Relaxed structures: Cmcm InPO4(011) on I-4 Cu2ZnSnS4(100)

1 cell of InPO4(011) on 1 of Cu2ZnSnS4(100), with [100] along [010]; the film is strained by +3.1% and +1.2% in the plane and −1.3% along its normal. The learned potential PET-MAD placed the film on the substrate, for up to three pairs of terminations. DFT then relaxed up to 6 Å on each side of the interface, with the rest of the substrate held and the rest of the film rigid, and the same atoms of each slab alone.

The interface (18 Cu, 14 In, 56 O, 14 P, 36 S, 9 Sn and 9 Zn atoms), relaxed in r2SCAN+rVV10:
156
Lattice="5.3958 0 0 0 10.7689 0 0 0 56" pbc="T T F"
S 1.429 9.623 6.593
S 3.938 6.584 6.658
Sn 2.661 8.156 7.906
Cu 0.255 10.191 8.299
Zn 5.148 5.97 8.357
Cu 2.686 2.675 9.125
S 1.24 1.166 9.451
S 4.138 4.163 9.503
S 1.423 6.748 9.601
S 4.058 9.38 9.582
Cu 2.729 5.372 10.878
Cu 0.019 8.05 10.862
Zn 2.709 10.719 10.875
Sn 0.029 2.676 10.966
S 4.102 6.687 12.178
S 1.262 9.462 12.216
S 3.975 1.28 12.34
S 1.463 4.11 12.312
Cu 0 0 13.604
Cu 2.698 2.692 13.604
Zn 0 5.385 13.604
Sn 2.698 8.077 13.604
S 1.393 1.3 14.874
S 3.968 4.085 14.909
S 1.305 6.684 15.031
S 4.125 9.469 14.997
Zn 2.698 0 16.302
Sn 0 2.692 16.302
Cu 2.698 5.385 16.302
Cu 0 8.077 16.302
S 4.091 6.684 17.572
S 1.27 9.469 17.607
S 4.003 1.3 17.729
S 1.428 4.085 17.695
Cu 0 0 19
Cu 2.698 2.692 19
Zn 0 5.385 19
Sn 2.698 8.077 19
S 1.393 1.3 20.27
S 3.968 4.085 20.305
S 1.305 6.684 20.427
S 4.125 9.469 20.393
Zn 2.698 0 21.698
Sn 0 2.692 21.698
Cu 2.698 5.385 21.698
Cu 0 8.077 21.698
S 4.091 6.684 22.968
S 1.27 9.469 23.003
S 4.003 1.3 23.125
S 1.428 4.085 23.09
Cu 0 0 24.396
Cu 2.698 2.692 24.396
Zn 0 5.385 24.396
Sn 2.698 8.077 24.396
S 1.414 1.276 25.661
S 3.935 4.124 25.674
S 1.282 6.686 25.814
S 4.141 9.449 25.811
Sn 0.011 2.725 26.994
Cu 2.651 5.396 27.076
Zn 2.677 10.729 27.148
Cu 5.368 8.039 27.16
S 4.082 6.559 28.418
S 1.433 9.263 28.396
S 4.01 1.443 28.48
S 1.391 4.072 28.475
Cu 5.235 10.469 29.229
Cu 2.825 2.906 29.69
Zn 5.369 5.257 29.84
Sn 2.955 7.891 30.092
S 3.557 10.126 30.705
S 1.001 6.958 31.032
O 2.822 3.79 31.58
O 5.276 4.21 31.629
O 4.403 1.844 31.931
O 3.862 7.011 31.891
P 4.155 3.305 32.248
In 1.537 5.213 32.716
In 4.146 10.68 32.953
P 4.013 7.295 33.384
O 4.065 3.577 33.752
O 4.035 8.758 33.802
O 5.308 6.628 33.928
O 2.748 6.617 34.028
O 2.667 0.846 34.248
O 0.112 0.858 34.291
O 1.358 3.993 34.373
O 1.356 9.467 34.369
P 1.394 0.136 34.845
In 4.059 2.253 35.346
In 1.299 7.548 35.337
P 1.352 4.252 35.869
O 1.407 0.376 36.339
O 1.346 5.687 36.339
O 0.073 3.544 36.456
O 2.635 3.548 36.457
O 2.75 8.456 36.776
O 5.319 8.485 36.773
O 4.063 0.898 36.924
O 4.062 6.317 36.928
P 4.042 7.769 37.357
In 4.041 4.441 37.894
In 1.343 9.825 37.894
P 4.042 1.113 38.432
O 4.044 2.568 38.861
O 4.042 8.023 38.854
O 2.763 0.412 39.011
O 5.321 0.411 39.014
O 0.067 5.356 39.321
O 2.625 5.355 39.324
O 1.345 3.2 39.475
O 1.345 8.514 39.482
P 1.344 4.655 39.903
In 1.343 1.327 40.44
In 4.041 6.711 40.44
P 1.344 8.768 40.979
O 1.344 4.909 41.4
O 1.346 10.222 41.408
O 0.065 8.067 41.558
O 2.623 8.066 41.56
O 2.765 2.242 41.867
O 5.323 2.24 41.87
O 4.043 0.085 42.021
O 4.043 5.4 42.028
P 4.042 1.54 42.449
In 1.343 3.597 42.987
In 4.041 8.981 42.986
P 4.042 5.654 43.525
O 4.042 1.795 43.946
O 4.042 7.107 43.953
O 2.755 4.963 44.129
O 5.329 4.963 44.132
O 0.075 9.843 44.38
O 2.615 9.841 44.384
O 1.346 2.26 44.536
O 1.344 7.683 44.642
P 1.343 9.152 45.003
In 4.042 0.392 45.456
In 1.344 5.854 45.67
P 1.345 2.491 46.028
O 1.344 3.92 46.526
O 1.34 9.453 46.478
O 0.073 1.77 46.592
O 2.616 1.77 46.596
O 4.04 9.978 47.076
O 2.738 6.638 47.236
O 5.35 6.638 47.243
O 4.045 4.505 47.605
In 4.044 2.53 47.963
P 4.041 6.042 47.972
In 1.342 8.253 48.169
P 4.038 10.067 48.61
O 4.043 0.819 49.066
O 2.775 9.393 49.15
O 5.296 9.383 49.15
O 4.036 6.365 49.405

The strained slab of Cmcm InPO4(011) alone (14 In, 56 O and 14 P atoms), relaxed in r2SCAN+rVV10:
84
Lattice="5.3958 0 0 0 10.7689 0 0 0 32" pbc="T T F"
O 4.038 7.084 7.065
O 2.778 4.066 7.298
O 5.298 4.071 7.299
O 4.042 1.869 7.393
P 4.039 3.39 7.839
In 1.342 5.205 8.268
In 4.04 0.149 8.474
P 4.038 7.413 8.495
O 4.038 8.949 8.859
O 2.735 6.817 9.228
O 5.342 6.818 9.228
O 4.038 3.495 9.376
O 0.074 0.911 9.846
O 2.609 0.91 9.846
O 1.34 9.526 9.916
O 1.34 4.011 9.963
P 1.341 0.186 10.416
In 1.34 7.594 10.773
In 4.038 2.294 10.977
P 1.34 4.306 11.439
O 1.34 5.772 11.816
O 1.341 0.412 11.91
O 0.072 3.609 12.062
O 2.607 3.608 12.061
O 2.754 8.483 12.316
O 5.322 8.483 12.317
O 4.039 0.902 12.488
O 4.038 6.332 12.493
P 4.038 7.786 12.919
In 4.037 4.457 13.456
In 1.339 9.842 13.456
P 4.038 1.13 13.995
O 4.04 2.584 14.423
O 4.038 8.04 14.416
O 2.759 0.429 14.573
O 5.316 0.428 14.576
O 0.062 5.373 14.883
O 2.621 5.372 14.886
O 1.341 3.216 15.037
O 1.341 8.531 15.044
P 1.34 4.672 15.465
In 1.339 1.343 16.002
In 4.037 6.728 16.002
P 1.34 8.785 16.541
O 1.34 4.926 16.962
O 1.342 10.239 16.97
O 0.061 8.084 17.12
O 2.619 8.083 17.122
O 2.76 2.259 17.429
O 5.319 2.257 17.432
O 4.038 0.102 17.583
O 4.039 5.417 17.59
P 4.038 1.557 18.011
In 1.339 3.614 18.549
In 4.037 8.998 18.548
P 4.038 5.67 19.087
O 4.038 1.812 19.508
O 4.038 7.124 19.515
O 2.751 4.98 19.691
O 5.324 4.979 19.694
O 0.071 9.86 19.942
O 2.611 9.857 19.946
O 1.342 2.277 20.098
O 1.34 7.7 20.204
P 1.339 9.169 20.565
In 4.038 0.409 21.018
In 1.34 5.871 21.232
P 1.341 2.508 21.59
O 1.335 9.47 22.041
O 1.34 3.937 22.088
O 0.069 1.787 22.154
O 2.612 1.787 22.158
O 4.036 9.995 22.638
O 2.734 6.654 22.798
O 5.346 6.655 22.805
O 4.041 4.522 23.167
In 4.04 2.546 23.525
P 4.037 6.059 23.534
In 1.337 8.27 23.732
P 4.034 10.084 24.172
O 4.039 0.836 24.628
O 2.77 9.41 24.712
O 5.292 9.4 24.712
O 4.032 6.382 24.967

The interface (18 Cu, 14 In, 56 O, 14 P, 36 S, 9 Sn and 9 Zn atoms), relaxed in r2SCAN+rVV10:
156
Lattice="5.3958 0 0 0 10.7689 0 0 0 56" pbc="T T F"
S 1.843 4.797 6.752
S 3.369 6.274 6.856
Sn 2.123 8.341 7.966
Zn 5.387 5.524 8.142
Cu 2.264 3.329 8.342
Cu 0.347 10.395 8.732
S 1.499 1.409 9.275
S 4.068 4.079 9.427
S 4.008 9.297 9.44
S 1.252 6.74 9.65
Cu 2.706 5.37 10.745
Zn 2.773 10.751 10.738
Sn 0.036 2.68 10.83
Cu 5.345 8.118 10.893
S 4.066 6.667 12.097
S 1.294 9.521 12.107
S 4.011 1.289 12.223
S 1.458 4.083 12.206
Cu 0 0 13.502
Cu 2.698 2.692 13.502
Zn 0 5.385 13.502
Sn 2.698 8.077 13.502
S 1.393 1.3 14.773
S 3.968 4.085 14.807
S 1.305 6.684 14.93
S 4.125 9.469 14.895
Zn 2.698 0 16.2
Sn 0 2.692 16.2
Cu 2.698 5.385 16.2
Cu 0 8.077 16.2
S 4.091 6.684 17.471
S 1.27 9.469 17.505
S 4.003 1.3 17.628
S 1.428 4.085 17.593
Cu 0 0 18.898
Cu 2.698 2.692 18.898
Zn 0 5.385 18.898
Sn 2.698 8.077 18.898
S 1.393 1.3 20.169
S 3.968 4.085 20.203
S 1.305 6.684 20.326
S 4.125 9.469 20.291
Zn 2.698 0 21.596
Sn 0 2.692 21.596
Cu 2.698 5.385 21.596
Cu 0 8.077 21.596
S 4.091 6.684 22.866
S 1.27 9.469 22.901
S 4.003 1.3 23.024
S 1.428 4.085 22.989
Cu 0 0 24.294
Cu 2.698 2.692 24.294
Zn 0 5.385 24.294
Sn 2.698 8.077 24.294
S 1.41 1.279 25.56
S 3.927 4.106 25.597
S 1.285 6.71 25.721
S 4.145 9.462 25.676
Sn 5.34 2.64 26.942
Cu 2.696 5.435 27.01
Cu 0.064 8.134 27.042
Zn 2.653 10.679 26.987
S 4.036 6.818 28.232
S 1.321 4.086 28.288
S 4.035 1.15 28.398
S 1.398 9.395 28.419
Cu 2.932 2.848 29.171
Cu 5.312 10.516 29.55
Zn 5.321 5.434 29.587
Sn 2.845 8.036 30.059
S 3.622 4.351 30.597
S 1.067 6.801 31.029
O 2.43 9.723 31.518
O 4.885 10.135 31.469
O 3.312 1.354 31.718
O 3.841 7.388 31.837
P 3.548 10.682 32.105
In 0.715 8.735 32.633
In 3.691 3.342 32.719
P 3.625 6.849 33.263
O 3.615 5.363 33.523
O 3.637 10.469 33.613
O 2.316 7.466 33.84
O 4.891 7.454 33.983
O 5.096 2.412 34.06
O 2.265 2.485 34.111
O 0.915 4.603 34.221
O 0.938 10.042 34.231
P 0.958 3.159 34.67
In 3.651 1.043 35.194
In 0.967 6.497 35.234
P 0.948 9.802 35.732
O 0.933 2.899 36.163
O 0.955 8.373 36.226
O 2.232 10.513 36.305
O 5.058 10.507 36.314
O 2.37 5.55 36.626
O 4.933 5.562 36.633
O 3.645 2.379 36.779
O 3.637 7.712 36.78
P 3.648 6.262 37.21
In 0.949 4.206 37.747
In 3.647 9.59 37.747
P 3.648 2.149 38.286
O 3.649 0.694 38.715
O 3.647 6.008 38.707
O 2.369 2.85 38.865
O 4.926 2.85 38.867
O 2.231 8.676 39.177
O 5.068 8.674 39.174
O 0.95 0.062 39.328
O 0.951 5.516 39.335
P 0.95 9.376 39.756
In 0.949 1.935 40.293
In 3.647 7.32 40.294
P 0.95 5.263 40.832
O 0.952 3.808 41.261
O 0.95 9.122 41.253
O 2.228 5.965 41.413
O 5.067 5.964 41.411
O 2.37 1.019 41.72
O 4.929 1.021 41.723
O 3.648 3.176 41.874
O 3.649 8.63 41.881
P 3.648 1.721 42.302
In 3.647 5.05 42.839
In 0.949 10.434 42.84
P 3.648 8.377 43.378
O 3.647 1.467 43.799
O 3.647 6.924 43.806
O 2.361 9.068 43.982
O 4.934 9.068 43.985
O 2.221 4.19 44.237
O 5.076 4.188 44.233
O 0.952 1.002 44.389
O 0.95 6.348 44.495
P 0.949 4.878 44.856
In 3.648 2.87 45.309
In 0.95 8.176 45.524
P 0.951 0.771 45.881
O 0.945 4.577 46.332
O 2.221 1.492 46.45
O 5.075 1.492 46.446
O 0.949 10.111 46.379
O 3.646 4.053 46.929
O 2.344 7.393 47.09
O 4.956 7.393 47.096
O 3.651 9.526 47.458
In 3.65 0.732 47.816
P 3.647 7.989 47.825
In 0.947 5.778 48.023
P 3.644 3.964 48.464
O 3.649 2.443 48.919
O 2.38 4.637 49.003
O 4.901 4.647 49.004
O 3.642 7.666 49.258
